Relaxed structures from a DFT study of Mo(CH2CHCH2)Cp(CO)2 adsorbed on Mo(111)

They can include metastable forms and reference structures, such as a clean host or a free molecule. Learned potentials proposed many of the starting structures, and made any amorphous part.

A slab (C10H10Mo109O2), relaxed in rev-vdW-DF2 with the first 54 atoms held:
131
Lattice="13.3588 0 0 -6.6794 11.5691 0 0 0 27.5" pbc="T T F"
Mo 0 2.571 6
Mo 4.453 2.571 6
Mo 8.906 2.571 6
Mo -2.226 6.427 6
Mo 2.227 6.427 6
Mo 6.679 6.427 6
Mo -4.453 10.284 6
Mo 0 10.284 6
Mo 4.453 10.284 6
Mo 2.227 1.286 6.909
Mo 6.679 1.286 6.909
Mo 11.132 1.286 6.909
Mo 0 5.142 6.909
Mo 4.453 5.142 6.909
Mo 8.906 5.142 6.909
Mo -2.226 8.998 6.909
Mo 2.226 8.998 6.909
Mo 6.679 8.998 6.909
Mo 0 0 7.818
Mo 4.453 0 7.818
Mo 8.906 0 7.818
Mo -2.227 3.856 7.818
Mo 2.226 3.856 7.818
Mo 6.679 3.856 7.818
Mo -4.453 7.713 7.818
Mo 0 7.713 7.818
Mo 4.453 7.713 7.818
Mo 0 2.571 8.727
Mo 4.453 2.571 8.727
Mo 8.906 2.571 8.727
Mo -2.226 6.427 8.727
Mo 2.227 6.427 8.727
Mo 6.679 6.427 8.727
Mo -4.453 10.284 8.727
Mo 0 10.284 8.727
Mo 4.453 10.284 8.727
Mo 2.227 1.286 9.636
Mo 6.679 1.286 9.636
Mo 11.132 1.286 9.636
Mo 0 5.142 9.636
Mo 4.453 5.142 9.636
Mo 8.906 5.142 9.636
Mo -2.226 8.998 9.636
Mo 2.226 8.998 9.636
Mo 6.679 8.998 9.636
Mo 0 0 10.545
Mo 4.453 0 10.545
Mo 8.906 0 10.545
Mo -2.227 3.856 10.545
Mo 2.226 3.856 10.545
Mo 6.679 3.856 10.545
Mo -4.453 7.713 10.545
Mo 0 7.713 10.545
Mo 4.453 7.713 10.545
Mo -2.229 6.429 11.441
Mo 0.006 2.572 11.471
Mo 4.456 2.567 11.466
Mo 8.909 2.567 11.465
Mo 2.226 6.425 11.466
Mo 6.673 6.432 11.461
Mo -4.456 10.29 11.472
Mo -0.001 10.285 11.471
Mo 4.454 10.281 11.476
Mo 4.459 5.136 12.342
Mo 8.896 5.142 12.311
Mo 2.233 1.294 12.41
Mo 6.686 1.288 12.412
Mo 11.141 1.283 12.407
Mo 0.007 5.131 12.367
Mo -2.236 9.014 12.397
Mo 2.231 9.002 12.401
Mo 6.674 9.002 12.412
Mo 0.009 0.003 13.309
Mo -2.23 3.871 13.272
Mo 2.259 3.87 13.314
Mo 6.682 3.865 13.285
Mo -0.013 7.716 13.302
Mo 4.448 7.684 13.318
Mo 8.897 7.721 13.278
Mo -2.22 11.563 13.318
Mo 2.223 11.561 13.309
Mo -2.232 6.438 14.12
Mo 4.491 2.573 14.245
Mo 8.923 2.566 14.221
Mo 6.665 6.441 14.2
Mo 2.217 6.452 14.193
Mo -0.003 2.574 14.273
Mo -4.45 10.279 14.28
Mo 0.003 10.258 14.27
Mo 4.467 10.287 14.277
Mo 2.235 1.316 15.036
Mo 6.707 1.319 15.049
Mo 11.133 1.29 15.023
Mo 0.024 5.134 15.007
Mo 8.873 5.151 14.95
Mo 2.226 8.967 15.046
Mo 6.669 8.974 15.049
Mo 4.505 5.119 15.085
Mo -2.23 9.03 15.071
Mo 2.244 11.551 15.744
Mo 4.452 0.031 15.767
Mo 2.206 3.882 15.784
Mo -0.126 7.608 15.784
Mo 4.395 7.736 15.799
Mo -6.674 11.567 15.753
Mo 6.838 3.951 15.929
Mo -2.259 4.059 15.858
Mo -4.405 7.637 15.857
C -2.755 6.14 16.356
O -2.028 7.231 16.826
C 4.022 5.521 17.185
C 5.247 4.7 17.324
H 3.095 5.065 17.62
Mo 9.002 5.187 17.641
H 6.447 6.436 17.591
H 11.26 2.915 17.716
H 5.054 3.69 17.736
H 4.077 6.535 17.674
C 6.531 5.358 17.79
H 8.713 2.134 18.083
C 8.805 7.088 18.14
C 10.478 3.527 18.236
C 9.171 3.005 18.547
O -4.597 8.146 18.678
H 6.637 5.167 18.868
C -2.639 4.646 19.119
H -1.736 5.25 19.148
C 8.634 3.798 19.595
C 9.571 4.806 19.94
H 7.652 3.666 20.044
H 9.43 5.579 20.692

A slab (C10H10Mo109O2), relaxed in rev-vdW-DF2 with the first 54 atoms held:
131
Lattice="13.3588 0 0 -6.6794 11.5691 0 0 0 27.5" pbc="T T F"
Mo 0 2.571 6
Mo 4.453 2.571 6
Mo 8.906 2.571 6
Mo -2.226 6.427 6
Mo 2.227 6.427 6
Mo 6.679 6.427 6
Mo -4.453 10.284 6
Mo 0 10.284 6
Mo 4.453 10.284 6
Mo 2.227 1.286 6.909
Mo 6.679 1.286 6.909
Mo 11.132 1.286 6.909
Mo 0 5.142 6.909
Mo 4.453 5.142 6.909
Mo 8.906 5.142 6.909
Mo -2.226 8.998 6.909
Mo 2.226 8.998 6.909
Mo 6.679 8.998 6.909
Mo 0 0 7.818
Mo 4.453 0 7.818
Mo 8.906 0 7.818
Mo -2.227 3.856 7.818
Mo 2.226 3.856 7.818
Mo 6.679 3.856 7.818
Mo -4.453 7.713 7.818
Mo 0 7.713 7.818
Mo 4.453 7.713 7.818
Mo 0 2.571 8.727
Mo 4.453 2.571 8.727
Mo 8.906 2.571 8.727
Mo -2.226 6.427 8.727
Mo 2.227 6.427 8.727
Mo 6.679 6.427 8.727
Mo -4.453 10.284 8.727
Mo 0 10.284 8.727
Mo 4.453 10.284 8.727
Mo 2.227 1.286 9.636
Mo 6.679 1.286 9.636
Mo 11.132 1.286 9.636
Mo 0 5.142 9.636
Mo 4.453 5.142 9.636
Mo 8.906 5.142 9.636
Mo -2.226 8.998 9.636
Mo 2.226 8.998 9.636
Mo 6.679 8.998 9.636
Mo 0 0 10.545
Mo 4.453 0 10.545
Mo 8.906 0 10.545
Mo -2.227 3.856 10.545
Mo 2.226 3.856 10.545
Mo 6.679 3.856 10.545
Mo -4.453 7.713 10.545
Mo 0 7.713 10.545
Mo 4.453 7.713 10.545
Mo 4.446 10.277 11.448
Mo 0.004 2.575 11.453
Mo 4.452 2.567 11.493
Mo 8.897 2.569 11.465
Mo -2.231 6.428 11.465
Mo 2.229 6.425 11.465
Mo 6.674 6.423 11.468
Mo -4.449 10.289 11.466
Mo -0.005 10.288 11.464
Mo 11.123 1.282 12.345
Mo 2.235 1.292 12.392
Mo 6.676 1.272 12.385
Mo 4.442 5.135 12.391
Mo 8.904 5.14 12.4
Mo -0.002 5.152 12.379
Mo -2.226 8.999 12.402
Mo 2.22 8.99 12.382
Mo 6.682 9.006 12.385
Mo 13.344 0.002 13.242
Mo 4.444 0.012 13.323
Mo 6.654 3.85 13.314
Mo 11.126 3.848 13.295
Mo 2.234 3.862 13.302
Mo -4.45 7.715 13.308
Mo -0.003 7.71 13.3
Mo 4.452 7.7 13.295
Mo 2.235 11.561 13.287
Mo 0.01 2.602 14.136
Mo 8.922 2.578 14.222
Mo 6.684 6.443 14.223
Mo -4.446 10.293 14.233
Mo 4.455 10.271 14.223
Mo 4.448 2.569 14.33
Mo -2.223 6.418 14.255
Mo 2.228 6.393 14.261
Mo -0.032 10.278 14.267
Mo 11.147 1.275 15.033
Mo 8.89 5.134 15.03
Mo -0.032 5.151 15.03
Mo -2.236 8.969 15.042
Mo 2.222 8.986 15
Mo 6.682 9.019 15.011
Mo 6.78 1.204 15.053
Mo 2.127 1.269 15.095
Mo 4.441 5.225 15.107
Mo 8.892 7.731 15.748
Mo -0.042 0.1 15.802
Mo -2.189 3.838 15.764
Mo 6.701 3.878 15.787
Mo 0.016 7.724 15.755
Mo 4.451 7.804 15.762
Mo 2.264 11.49 15.756
Mo 4.285 0.021 15.878
Mo 2.163 3.819 15.939
C 5.154 1.912 16.368
O 6.379 2.152 16.968
H 0.644 3.316 17.024
C 4.037 3.893 17.116
C 12.134 1.622 17.232
O 5.032 4.715 17.165
H -1.364 2.733 17.409
C 0.244 1.329 17.532
Mo 3.396 2.104 17.692
C 1.191 2.496 17.675
H 11.438 1.128 17.925
H 0.358 0.584 18.343
H 5.73 0.223 18.553
H 1.09 2.975 18.675
H -3.423 10.733 18.853
C 4.868 0.725 18.992
C 3.563 0.169 19.138
C 4.861 2.05 19.512
H 5.706 2.731 19.533
C 2.75 1.154 19.766
H 1.702 1.038 20.025
C 3.545 2.312 20.004
H 3.21 3.234 20.473

A slab (C10H10Mo109O2), relaxed in rev-vdW-DF2 with the first 54 atoms held:
131
Lattice="13.3588 0 0 -6.6794 11.5691 0 0 0 27.5" pbc="T T F"
Mo 0 2.571 6
Mo 4.453 2.571 6
Mo 8.906 2.571 6
Mo -2.226 6.427 6
Mo 2.227 6.427 6
Mo 6.679 6.427 6
Mo -4.453 10.284 6
Mo 0 10.284 6
Mo 4.453 10.284 6
Mo 2.227 1.286 6.909
Mo 6.679 1.286 6.909
Mo 11.132 1.286 6.909
Mo 0 5.142 6.909
Mo 4.453 5.142 6.909
Mo 8.906 5.142 6.909
Mo -2.226 8.998 6.909
Mo 2.226 8.998 6.909
Mo 6.679 8.998 6.909
Mo 0 0 7.818
Mo 4.453 0 7.818
Mo 8.906 0 7.818
Mo -2.227 3.856 7.818
Mo 2.226 3.856 7.818
Mo 6.679 3.856 7.818
Mo -4.453 7.713 7.818
Mo 0 7.713 7.818
Mo 4.453 7.713 7.818
Mo 0 2.571 8.727
Mo 4.453 2.571 8.727
Mo 8.906 2.571 8.727
Mo -2.226 6.427 8.727
Mo 2.227 6.427 8.727
Mo 6.679 6.427 8.727
Mo -4.453 10.284 8.727
Mo 0 10.284 8.727
Mo 4.453 10.284 8.727
Mo 2.227 1.286 9.636
Mo 6.679 1.286 9.636
Mo 11.132 1.286 9.636
Mo 0 5.142 9.636
Mo 4.453 5.142 9.636
Mo 8.906 5.142 9.636
Mo -2.226 8.998 9.636
Mo 2.226 8.998 9.636
Mo 6.679 8.998 9.636
Mo 0 0 10.545
Mo 4.453 0 10.545
Mo 8.906 0 10.545
Mo -2.227 3.856 10.545
Mo 2.226 3.856 10.545
Mo 6.679 3.856 10.545
Mo -4.453 7.713 10.545
Mo 0 7.713 10.545
Mo 4.453 7.713 10.545
Mo -0.007 2.567 11.471
Mo 4.457 2.567 11.461
Mo 8.907 2.568 11.469
Mo -2.221 6.43 11.47
Mo 2.223 6.427 11.464
Mo 6.687 6.427 11.451
Mo -4.448 10.283 11.464
Mo 0 10.289 11.469
Mo 4.448 10.292 11.469
Mo 2.232 9.006 12.343
Mo 2.225 1.275 12.396
Mo 6.695 1.289 12.366
Mo 11.121 1.278 12.415
Mo -0.002 5.141 12.4
Mo 4.463 5.143 12.369
Mo 8.918 5.137 12.398
Mo -2.219 8.995 12.4
Mo 6.679 8.999 12.39
Mo 4.478 0.006 13.312
Mo 8.87 0.007 13.312
Mo 13.357 0 13.301
Mo 2.222 3.849 13.29
Mo 6.689 3.846 13.285
Mo -2.221 3.853 13.31
Mo -4.435 7.72 13.289
Mo 0.029 7.727 13.296
Mo 4.438 7.722 13.252
Mo 4.445 2.556 14.218
Mo 2.22 6.42 14.197
Mo 6.696 6.462 14.218
Mo 0.004 10.295 14.209
Mo 4.449 10.273 14.243
Mo -0.013 2.566 14.293
Mo 8.909 2.553 14.268
Mo -2.189 6.436 14.28
Mo -4.456 10.286 14.267
Mo 2.248 1.27 15.034
Mo 0.015 5.149 15.041
Mo 4.472 5.142 14.969
Mo 8.903 5.144 15.015
Mo -2.2 9.006 15.035
Mo 6.66 8.974 15.018
Mo 6.629 1.322 15.138
Mo 11.095 1.252 15.052
Mo 2.259 9.009 15.063
Mo 2.22 3.832 15.727
Mo -2.22 3.86 15.749
Mo -4.444 7.722 15.734
Mo -6.663 11.558 15.745
Mo 6.655 3.938 15.771
Mo 4.524 7.576 15.833
Mo 0.041 7.733 15.84
Mo -2.285 11.507 15.804
Mo 2.237 11.471 15.923
C 2.633 8.161 17.002
C 6.212 0.834 17.246
C 6.258 2.318 17.281
H 5.291 2.801 17.517
H 8.312 0.945 17.573
O 3.439 7.376 17.601
H 5.282 0.393 17.719
C 7.469 0.188 17.762
Mo 1.247 9.494 17.818
H 7.086 2.711 17.912
H -1.321 7.567 17.868
C 3.033 10.228 18.266
C -0.533 8.058 18.461
H 1.082 6.498 18.589
O 4.069 10.488 18.746
H 7.51 0.226 18.868
C 0.693 7.462 18.913
H -1.517 9.986 19.041
C -0.677 9.304 19.154
C 1.318 8.349 19.828
C 0.452 9.48 20.003
H 2.265 8.177 20.331
H 0.631 10.315 20.675

A slab (C10H10Mo109O2), relaxed in rev-vdW-DF2 with the first 54 atoms held:
131
Lattice="13.3588 0 0 -6.6794 11.5691 0 0 0 27.5" pbc="T T F"
Mo 0 2.571 6
Mo 4.453 2.571 6
Mo 8.906 2.571 6
Mo -2.226 6.427 6
Mo 2.227 6.427 6
Mo 6.679 6.427 6
Mo -4.453 10.284 6
Mo 0 10.284 6
Mo 4.453 10.284 6
Mo 2.227 1.286 6.909
Mo 6.679 1.286 6.909
Mo 11.132 1.286 6.909
Mo 0 5.142 6.909
Mo 4.453 5.142 6.909
Mo 8.906 5.142 6.909
Mo -2.226 8.998 6.909
Mo 2.226 8.998 6.909
Mo 6.679 8.998 6.909
Mo 0 0 7.818
Mo 4.453 0 7.818
Mo 8.906 0 7.818
Mo -2.227 3.856 7.818
Mo 2.226 3.856 7.818
Mo 6.679 3.856 7.818
Mo -4.453 7.713 7.818
Mo 0 7.713 7.818
Mo 4.453 7.713 7.818
Mo 0 2.571 8.727
Mo 4.453 2.571 8.727
Mo 8.906 2.571 8.727
Mo -2.226 6.427 8.727
Mo 2.227 6.427 8.727
Mo 6.679 6.427 8.727
Mo -4.453 10.284 8.727
Mo 0 10.284 8.727
Mo 4.453 10.284 8.727
Mo 2.227 1.286 9.636
Mo 6.679 1.286 9.636
Mo 11.132 1.286 9.636
Mo 0 5.142 9.636
Mo 4.453 5.142 9.636
Mo 8.906 5.142 9.636
Mo -2.226 8.998 9.636
Mo 2.226 8.998 9.636
Mo 6.679 8.998 9.636
Mo 0 0 10.545
Mo 4.453 0 10.545
Mo 8.906 0 10.545
Mo -2.227 3.856 10.545
Mo 2.226 3.856 10.545
Mo 6.679 3.856 10.545
Mo -4.453 7.713 10.545
Mo 0 7.713 10.545
Mo 4.453 7.713 10.545
Mo 0.005 2.565 11.465
Mo 4.452 2.565 11.463
Mo 8.905 2.564 11.464
Mo -2.228 6.431 11.45
Mo 2.219 6.441 11.453
Mo 6.684 6.436 11.469
Mo -4.447 10.282 11.468
Mo -0.014 10.281 11.472
Mo 4.464 10.281 11.473
Mo 2.225 1.292 12.392
Mo 6.68 1.284 12.392
Mo 11.134 1.273 12.392
Mo -0.001 5.138 12.365
Mo 8.903 5.127 12.387
Mo 4.447 5.15 12.377
Mo -2.22 8.995 12.375
Mo 2.226 9.009 12.396
Mo 6.683 9 12.407
Mo 2.219 3.853 13.245
Mo 0.036 0.016 13.31
Mo 4.444 0.02 13.321
Mo -2.209 3.841 13.285
Mo 6.671 3.864 13.283
Mo -4.428 7.707 13.311
Mo -0.044 7.729 13.296
Mo 4.454 7.712 13.283
Mo 2.236 11.548 13.295
Mo 0.027 2.551 14.225
Mo 4.407 2.6 14.203
Mo -2.217 6.387 14.226
Mo 2.202 6.465 14.22
Mo -4.438 10.299 14.19
Mo 8.922 2.549 14.266
Mo 6.721 6.426 14.266
Mo 0.006 10.274 14.259
Mo 4.494 10.288 14.274
Mo 6.717 1.313 14.997
Mo 11.134 1.293 15.03
Mo 8.892 5.04 15.024
Mo 0.055 5.111 14.994
Mo 4.431 5.158 14.994
Mo 2.219 8.991 15.026
Mo 6.674 8.97 15.028
Mo -2.235 9.117 15.106
Mo 2.251 1.34 15.279
Mo 11.14 3.806 15.737
Mo 6.649 3.862 15.737
Mo 4.424 7.688 15.732
Mo 2.243 11.541 15.744
Mo -4.353 7.603 15.844
Mo 6.684 11.554 15.808
Mo 4.487 0.237 15.895
Mo 2.19 4.047 15.864
Mo -0.106 7.579 15.86
C -2.292 7.175 16.265
Mo -4.58 10.011 16.933
C -2.523 10.063 17.122
O -1.516 6.937 17.293
C 3.434 1.628 17.462
C 2.145 2.337 17.544
H 1.235 1.721 17.625
H 4.267 2.337 17.582
H 6.394 8.256 17.888
O -1.615 10.464 17.862
C 2.016 3.687 18.013
H 3.506 0.807 18.192
H 6.051 10.926 18.202
C 7.143 8.954 18.257
H 1.038 4.018 18.374
C 6.992 10.379 18.364
H 2.882 4.158 18.491
C -4.935 8.599 18.775
H 8.825 7.591 18.868
C -5.194 10.884 19.025
H 1.657 0.349 19.31
C -4.315 9.796 19.257
H -3.331 9.858 19.715
